Relaxed structures from a DFT study of HCOOH adsorbed on a free monolayer of MoS2

They can include metastable forms and reference structures, such as a clean host or a free molecule. Learned potentials proposed many of the starting structures, and made any amorphous part.

A slab (CH2Mo16O2S32), relaxed in r2SCAN+rVV10 with the first atom held:
53
Lattice="12.6927 0 0 -6.3464 10.9922 0 0 0 20" pbc="T T F"
S 1.587 0.916 5
S 4.759 0.919 4.994
S 7.932 0.918 4.993
S 11.105 0.919 4.992
S -0.001 3.665 4.995
S 3.174 3.665 4.996
S 6.346 3.667 4.995
S 9.519 3.667 4.995
S -1.587 6.413 4.994
S 1.587 6.412 4.995
S 4.76 6.413 4.995
S 7.932 6.414 4.994
S -3.175 9.161 4.992
S 0 9.161 4.992
S 3.172 9.16 4.992
S 6.347 9.16 4.994
Mo 6.346 1.834 6.55
Mo 9.518 1.834 6.549
Mo -3.173 7.33 6.549
Mo -0.001 7.329 6.549
Mo 3.173 7.329 6.549
Mo -1.588 10.077 6.546
Mo 1.586 10.078 6.548
Mo 4.759 10.078 6.546
Mo -0.004 1.834 6.55
Mo 3.176 1.835 6.553
Mo -1.587 4.582 6.55
Mo 1.586 4.581 6.551
Mo 4.76 4.582 6.552
Mo 7.933 4.583 6.551
Mo 6.346 7.329 6.55
Mo -4.759 10.072 6.553
S 1.586 0.915 8.102
S 4.762 0.915 8.105
S 7.933 0.917 8.104
S 11.102 0.916 8.104
S -0.002 3.666 8.106
S 3.174 3.667 8.107
S 6.347 3.666 8.106
S 9.518 3.666 8.105
S -1.587 6.415 8.105
S 1.586 6.414 8.105
S 4.76 6.414 8.106
S 7.933 6.416 8.107
S -3.169 9.159 8.104
S -0.001 9.162 8.103
S 3.173 9.162 8.103
S 6.342 9.161 8.104
H 0.813 0.463 10.399
O -4.717 9.365 11.008
O 0.317 0.198 11.196
C -5.578 9.987 11.568
H 6.577 9.649 12.465

A slab (CH2Mo16O2S32), relaxed in r2SCAN+rVV10 with the first atom held:
53
Lattice="12.6927 0 0 -6.3464 10.9922 0 0 0 20" pbc="T T F"
S 1.587 0.916 5
S 4.761 0.915 5.005
S 7.933 0.915 4.999
S 11.108 0.915 4.999
S 0.001 3.664 4.999
S 3.174 3.664 5
S 6.348 3.665 4.999
S 9.52 3.666 4.998
S -1.587 6.412 4.998
S 1.589 6.412 4.998
S 4.761 6.413 5
S 7.933 6.413 5
S -3.171 9.161 5.002
S 0.001 9.161 4.998
S 3.173 9.161 5.001
S 6.347 9.161 5.001
Mo 0 1.832 6.555
Mo 3.171 1.834 6.556
Mo 6.351 1.834 6.555
Mo 9.521 1.833 6.552
Mo -1.586 4.581 6.554
Mo 1.587 4.581 6.555
Mo 4.76 4.581 6.555
Mo 7.934 4.581 6.555
Mo -3.172 7.328 6.556
Mo 0.001 7.328 6.551
Mo 3.174 7.329 6.556
Mo 6.347 7.328 6.556
Mo -4.758 10.077 6.556
Mo -1.583 10.071 6.558
Mo 1.585 10.075 6.557
Mo 4.759 10.076 6.556
S 1.585 0.917 8.111
S 4.761 0.916 8.108
S 7.938 0.918 8.108
S 11.106 0.917 8.11
S 0 3.665 8.109
S 3.173 3.666 8.111
S 6.348 3.667 8.111
S 9.521 3.664 8.109
S -1.584 6.412 8.109
S 1.586 6.413 8.11
S 4.76 6.413 8.111
S 7.934 6.412 8.111
S -3.172 9.158 8.113
S 0.002 9.153 8.111
S 3.172 9.161 8.113
S 6.347 9.161 8.111
H 5.64 1.442 10.393
O 0.563 10.589 11.017
O 6.156 1.716 11.174
C 6.898 0.67 11.553
H 7.501 0.941 12.431

A slab (CH2Mo16O2S32), relaxed in r2SCAN+rVV10 with the first atom held:
53
Lattice="12.6927 0 0 -6.3464 10.9922 0 0 0 20" pbc="T T F"
S 1.587 0.916 5
S 4.759 0.916 4.997
S 7.935 0.916 4.996
S 11.108 0.916 4.998
S 0.002 3.663 4.999
S 3.175 3.665 5
S 6.347 3.665 4.998
S 9.52 3.663 4.998
S -1.585 6.412 4.997
S 1.587 6.411 4.997
S 4.761 6.412 4.997
S 7.932 6.412 5.003
S -3.173 9.161 4.998
S 0 9.16 4.997
S 3.175 9.161 4.996
S 6.346 9.159 5
Mo 0 1.832 6.555
Mo 3.174 1.833 6.555
Mo 6.347 1.831 6.55
Mo 9.52 1.831 6.553
Mo -1.585 4.58 6.553
Mo 1.588 4.58 6.554
Mo 4.761 4.582 6.556
Mo 7.934 4.576 6.554
Mo -3.169 7.329 6.553
Mo 0.001 7.328 6.553
Mo 3.174 7.328 6.55
Mo 6.341 7.328 6.557
Mo -4.76 10.075 6.555
Mo -1.586 10.076 6.553
Mo 1.587 10.076 6.552
Mo 4.76 10.076 6.554
S 1.588 0.916 8.11
S 4.762 0.916 8.108
S 7.933 0.916 8.108
S 11.106 0.916 8.109
S 0.001 3.664 8.109
S 3.175 3.665 8.111
S 6.346 3.659 8.107
S 9.523 3.662 8.108
S -1.584 6.412 8.109
S 1.589 6.413 8.108
S 4.753 6.414 8.11
S 7.935 6.413 8.105
S -3.171 9.161 8.109
S 0.002 9.16 8.108
S 3.173 9.159 8.108
S 6.345 9.161 8.111
H 8.047 5.41 10.383
O 5.816 5.272 11.01
O 8.02 4.821 11.159
C 6.742 4.721 11.54
H 6.664 4.058 12.412

A slab (CH2Mo16O2S32), relaxed in r2SCAN+rVV10 with the first atom held:
53
Lattice="12.6927 0 0 -6.3464 10.9922 0 0 0 20" pbc="T T F"
S 1.587 0.916 5
S 4.761 0.916 5.001
S 7.933 0.917 5
S 11.106 0.917 4.999
S -0.001 3.665 4.999
S 3.174 3.664 4.999
S 6.347 3.665 5.001
S 9.519 3.666 5.001
S -1.587 6.414 5.001
S 1.587 6.415 5
S 4.76 6.415 5.006
S 7.933 6.414 5.003
S -3.172 9.161 5.002
S 0 9.161 5.001
S 3.172 9.161 4.998
S 6.348 9.16 5.001
Mo 0 1.833 6.554
Mo 3.174 1.832 6.555
Mo 6.347 1.833 6.556
Mo 9.52 1.833 6.555
Mo -1.586 4.582 6.556
Mo 1.587 4.581 6.553
Mo 4.759 4.578 6.556
Mo 7.933 4.582 6.557
Mo -3.172 7.329 6.558
Mo 0 7.329 6.557
Mo 3.169 7.333 6.559
Mo 6.35 7.331 6.559
Mo -4.759 10.077 6.556
Mo -1.585 10.077 6.557
Mo 1.588 10.077 6.555
Mo 4.759 10.077 6.553
S 1.586 0.917 8.11
S 4.76 0.916 8.111
S 7.934 0.916 8.111
S 11.106 0.916 8.11
S 0.001 3.665 8.11
S 3.171 3.663 8.11
S 6.346 3.664 8.112
S 9.52 3.665 8.111
S -1.585 6.413 8.112
S 1.584 6.41 8.111
S 4.759 6.413 8.108
S 7.935 6.413 8.114
S -3.172 9.162 8.113
S 0.002 9.161 8.113
S 3.174 9.166 8.111
S 6.346 9.165 8.112
H 4.029 5.898 10.4
O 2.68 7.693 11
O 3.559 5.627 11.212
C 2.774 6.645 11.579
H 2.223 6.38 12.491
